Relaxed crystal structures

Fe5Te4 (I4/m), relaxed in r2SCAN:
{"group": "I4/m", "cell": {"a": 9.497, "c": 4.026}, "sites": [["Fe", "2a", 0, 0, 0], ["Fe", "8h", 0.3442, 0.4092, 0], ["Te", "8h", 0.0738, 0.2757, 0]]}

Fe5Sb4 (I4/m), relaxed in r2SCAN:
{"group": "I4/m", "cell": {"a": 9.354, "c": 3.881}, "sites": [["Fe", "2a", 0, 0, 0], ["Fe", "8h", 0.3349, 0.4213, 0], ["Sb", "8h", 0.0879, 0.2761, 0]]}

Fe5As4 (I4/m), relaxed in r2SCAN:
{"group": "I4/m", "cell": {"a": 9.161, "c": 3.143}, "sites": [["Fe", "2a", 0, 0, 0], ["Fe", "8h", 0.3033, 0.3846, 0], ["As", "8h", 0.0657, 0.2776, 0]]}

Fe4CoAs4 (I4/m), relaxed in r2SCAN:
{"group": "I4/m", "cell": {"a": 8.981, "c": 3.33}, "sites": [["Co", "2a", 0, 0, 0], ["Fe", "8h", 0.3092, 0.385, 0], ["As", "8h", 0.0633, 0.2758, 0]]}

Fe5Ge4 (I4/m), relaxed in r2SCAN:
{"group": "I4/m", "cell": {"a": 8.907, "c": 3.081}, "sites": [["Fe", "2a", 0, 0, 0], ["Fe", "8h", 0.307, 0.3708, 0], ["Ge", "8h", 0.0512, 0.2949, 0]]}

Fe3As2 (C2/m), relaxed in r2SCAN:
{"group": "C2/m", "cell": {"a": 12.872, "b": 3.277, "c": 8.735, "beta": 131.61}, "sites": [["Fe", "2a", 0, 0, 0], ["Fe", "2d", 0, 0.5, 0.5], ["Fe", "4i", 0.1092, 0, 0.808], ["Fe", "4i", 0.1893, 0, 0.5634], ["As", "4i", 0.2437, 0, 0.1754], ["As", "4i", 0.4372, 0, 0.7301]]}

LiFe5As4 (C2/m), relaxed in r2SCAN:
{"group": "C2/m", "cell": {"a": 12.985, "b": 3.413, "c": 9.022, "beta": 132.27}, "sites": [["Li", "2a", 0, 0, 0], ["Fe", "2d", 0, 0.5, 0.5], ["Fe", "4i", 0.0936, 0, 0.4044], ["Fe", "4i", 0.1996, 0, 0.8138], ["As", "4i", 0.2492, 0, 0.3312], ["As", "4i", 0.4261, 0, 0.1538]]}

NaFe4As2 (P42/mnm), relaxed in r2SCAN:
{"group": "P4_2/mnm", "cell": {"a": 7.476, "c": 3.867}, "sites": [["Na", "2b", 0, 0, 0.5], ["Fe", "8i", 0.0818, 0.3585, 0], ["As", "4g", 0.2201, 0.7799, 0]]}

Mn2Fe3As4 (P42/m), relaxed in r2SCAN:
{"group": "P4_2/m", "cell": {"a": 9.15, "c": 3.373}, "sites": [["Fe", "2c", 0, 0.5, 0], ["Mn", "4j", 0.697, 0.1195, 0], ["Fe", "4j", 0.3827, 0.1992, 0], ["As", "4j", 0.0616, 0.7685, 0], ["As", "4j", 0.272, 0.4407, 0]]}

FeB (Pnma), relaxed in PBEsol:
{"group": "Pnma", "cell": {"a": 5.314, "b": 2.937, "c": 3.953}, "sites": [["Fe", "4c", 0.178, 0.25, 0.1215], ["B", "4c", 0.035, 0.25, 0.6208]]}

Fe5As2Te2 (C2/m), relaxed in r2SCAN:
{"group": "C2/m", "cell": {"a": 12.885, "b": 3.893, "c": 8.771, "beta": 133.37}, "sites": [["Fe", "2a", 0, 0, 0], ["Fe", "4i", 0.6013, 0, 0.9117], ["Fe", "4i", 0.6473, 0, 0.23], ["Te", "4i", 0.0722, 0, 0.3765], ["As", "4i", 0.2472, 0, 0.1657]]}

Fe5As4 (I4/m), relaxed in OFR2:
{"group": "I4/m", "cell": {"a": 8.965, "c": 3.175}, "sites": [["Fe", "2a", 0, 0, 0], ["Fe", "8h", 0.2987, 0.3823, 0], ["As", "8h", 0.0622, 0.2753, 0]]}
